Relaxed surfaces of Ag2HfO3 (R3c)

Miller indices refer to the conventional cell with roughly a = 5.7 Å, c = 38.2 Å. A slab's termination, or an adsorbate's site, needn't be the most stable one. Unless it was free, the lattice is the bulk crystal's, which may come from another functional.

A (11-20) slab (32 Ag, 16 Hf and 48 O atoms), relaxed in r2SCAN:
96
Lattice="9.8714 0 0 3.2905 12.773 0 0 0 25.8684" pbc="T T F"
O 3.724 7.412 7.463
Ag 11.516 7.353 7.534
O 9.448 7.562 7.467
O 10.29 11.8 7.501
O 6.174 12.032 7.489
Ag 9.861 9.685 7.646
Ag 8.242 12.058 7.557
Ag 3.456 9.502 7.921
Ag 6.406 9.969 8.004
O 3.306 11.561 8.288
O 6.571 7.938 8.418
O 6.608 5.392 8.681
O 9.84 1.309 8.834
Hf 4.968 6.68 8.781
Hf 8.217 6.758 8.753
Hf 11.517 12.654 8.761
Hf 4.904 12.765 8.786
Ag 6.75 3.38 9.393
Ag 9.703 3.368 9.392
O 7.062 1.303 9.741
O 2.8 1.345 9.791
Ag 3.261 3.365 9.822
O 3.741 5.386 9.817
O 9.425 5.418 9.789
O 4.606 7.708 10.484
O 8.578 7.772 10.454
Ag 8.368 9.883 10.509
O 11.221 11.728 10.479
O 5.176 11.828 10.519
Ag 11.461 9.652 10.647
Ag 4.79 9.796 10.62
O 8.222 11.928 10.829
O 11.516 7.602 10.926
Ag 9.846 1.334 11.351
Hf 3.311 0.231 11.484
Hf 6.583 0.233 11.461
Hf 3.251 6.446 11.528
Hf 9.881 6.452 11.522
Ag 6.608 7.677 11.592
O 4.955 1.441 11.992
O 1.623 5.365 12.163
Ag 4.979 3.501 12.317
Ag 1.731 3.356 12.541
O 7.926 1.341 12.649
Ag 8.131 3.434 12.605
O 1.913 1.302 12.66
O 4.73 5.51 12.657
O 8.46 5.484 12.671
O 3.558 7.689 13.208
O 9.571 7.727 13.219
O 6.376 11.896 13.211
O 10.105 11.871 13.197
Ag 3.376 9.743 13.327
Ag 9.776 9.821 13.263
Ag 6.624 9.888 13.551
O 3.268 11.752 13.705
O 6.601 7.827 13.876
Hf 1.606 0.06 14.34
Hf 8.236 0.066 14.346
Ag 4.963 1.291 14.276
Hf 4.956 6.618 14.385
Hf 8.228 6.619 14.407
Ag 11.491 7.72 14.517
O 9.871 1.216 14.943
O 6.577 5.542 15.039
Ag 9.815 3.265 15.221
Ag 3.145 3.409 15.248
O 3.531 5.441 15.349
O 2.961 1.322 15.384
O 6.933 1.386 15.415
Ag 6.722 3.497 15.359
O 9.576 5.341 15.389
Ag 4.906 9.751 16.046
O 4.445 7.731 16.077
O 8.707 7.69 16.127
O 5.387 11.772 16.051
O 11.07 11.805 16.079
Ag 8.395 9.767 16.476
Ag 11.348 9.755 16.476
O 11.485 7.695 17.035
Hf 3.323 0.293 17.087
Hf 6.571 0.372 17.115
Hf 9.872 6.267 17.107
Hf 3.259 6.378 17.082
O 8.253 11.779 17.187
O 4.926 1.552 17.45
O 1.661 5.175 17.581
Ag 1.81 3.115 17.948
Ag 4.76 3.583 17.865
Ag 8.216 3.299 18.223
Ag 9.871 0.966 18.335
Ag 6.597 5.672 18.311
O 2.078 1.026 18.406
O 7.803 1.175 18.401
O 8.644 5.413 18.367
O 4.529 5.646 18.38
